Relaxed crystal structures

VIr5 (Cmmm), relaxed in r2SCAN:
{"group": "Cmmm", "cell": {"a": 3.823, "b": 11.431, "c": 3.832}, "sites": [["V", "2a", 0, 0, 0], ["Ir", "2c", 0.5, 0, 0.5], ["Ir", "4i", 0, 0.3389, 0], ["Ir", "4j", 0, 0.1646, 0.5]]}
